Relaxed point defects in Ca3In2O6 (Pmc21)

Each is one defect in a periodic cell, named by the atoms that it adds and removes. Nearby atoms may have rearranged, and its site needn't be the most stable one. Unless it was free, the lattice is the bulk crystal's, which may come from another functional.

Na in place of one Ca atom (Ca35In24NaO72, charge +1), loosely relaxed in r2SCAN:
132
Lattice="9.6603 0 0 0 10.9165 0 0 0 16.5952" pbc="T T T"
Ca 6.433 1.218 0.01
Ca 1.599 6.73 0.017
Ca 4.82 6.724 0.005
Ca 8.047 6.724 0.005
Ca 3.206 1.219 0.064
Ca 9.657 1.22 0.062
O 4.825 2.752 0.837
O 8.041 2.75 0.838
O 1.604 2.732 0.915
O 6.429 8.175 0.932
O 3.204 8.174 0.995
O 9.655 8.18 0.984
In 3.217 4.199 1.472
In 6.434 4.197 1.461
In 9.647 4.203 1.473
In 1.595 9.565 1.594
In 4.824 9.555 1.552
In 8.034 9.552 1.561
O 1.604 5.595 1.996
O 4.82 5.593 1.987
O 8.04 5.595 1.987
O 6.424 0.035 2.317
O 3.176 0.035 2.45
O 0.025 0.038 2.466
Ca 4.84 1.681 3.124
Ca 8.038 1.686 3.138
Ca 1.603 1.749 3.184
Ca 3.209 6.869 3.215
Ca 6.434 6.857 3.21
Ca 9.65 6.858 3.249
O 3.236 3.237 3.43
O 6.436 3.237 3.404
O 9.646 3.244 3.423
O 4.839 8.641 3.524
O 8.012 8.636 3.523
O 1.591 8.725 3.609
In 6.412 9.842 4.541
In 3.281 9.789 4.566
In 9.548 9.821 4.579
O 1.611 5.808 4.826
O 4.85 5.808 4.825
O 8.068 5.805 4.827
O 7.991 0.331 4.987
O 4.793 0.358 5.014
In 0.01 4.349 5.21
In 3.24 4.407 5.181
In 6.463 4.376 5.16
O 1.621 0.213 5.507
O 1.67 3.24 6.133
O 4.887 3.26 6.181
O 8.023 3.269 6.18
O 9.628 8.635 6.249
O 3.252 8.625 6.257
O 6.436 8.705 6.281
Ca 6.554 1.424 6.55
Ca 3.373 1.585 6.59
Na 9.557 1.586 6.594
Ca 4.856 7.137 6.699
Ca 8.031 7.14 6.697
Ca 1.606 7.155 6.687
O 1.626 0.146 7.05
O 0 5.762 7.724
O 3.228 5.762 7.724
O 6.446 5.773 7.769
O 4.856 0.397 7.935
O 8.027 0.393 7.984
Ca 3.261 9.663 8.228
Ca 9.622 9.716 8.197
Ca 1.605 4.188 8.255
Ca 4.843 4.198 8.306
Ca 8.061 4.18 8.303
Ca 6.446 9.691 8.303
O 3.164 2.593 9.052
O 1.612 8.187 9.096
O 4.826 8.166 9.134
O 8.063 8.172 9.127
O 0.051 2.717 9.286
O 6.439 2.761 9.3
In 0.008 6.729 9.739
In 3.218 6.721 9.746
In 4.842 1.334 9.82
In 8.054 1.352 9.835
In 6.445 6.72 9.771
In 1.612 1.43 9.982
O 1.622 5.308 10.275
O 4.818 5.31 10.302
O 8.06 5.322 10.294
O 3.154 10.866 10.441
O 0.075 10.878 10.471
O 6.436 10.886 10.658
Ca 1.611 9.24 11.374
Ca 4.817 9.232 11.399
Ca 8.067 9.233 11.39
Ca 6.444 4.036 11.506
Ca 9.655 4.087 11.526
Ca 3.227 4.126 11.599
O 0.01 7.681 11.703
O 3.212 7.681 11.708
O 6.441 7.695 11.718
O 4.776 2.248 11.803
O 8.081 2.239 11.832
O 1.629 2.301 11.914
In 6.439 1.043 12.808
In 3.232 1.098 12.916
In 9.651 1.089 12.909
O 8.05 5.126 13.146
O 1.609 5.142 13.154
O 4.816 5.13 13.156
O 1.614 10.588 13.278
O 4.803 10.562 13.29
O 8.074 10.555 13.291
In 3.214 6.582 13.5
In 6.437 6.553 13.489
In 9.655 6.57 13.485
O 6.429 2.187 14.547
O 1.604 7.722 14.492
O 4.826 7.719 14.483
O 8.049 7.713 14.482
O 0.002 2.204 14.64
O 3.212 2.212 14.645
Ca 3.208 9.5 14.881
Ca 6.436 9.484 14.881
Ca 9.658 9.491 14.887
Ca 4.831 3.741 15.018
Ca 8.039 3.737 15.005
Ca 1.603 3.76 15.013
O 3.209 5.142 16.031
O 6.434 5.144 16.014
O 9.656 5.137 16.031
O 1.602 10.512 16.293
O 4.807 10.515 16.27
O 8.056 10.515 16.277
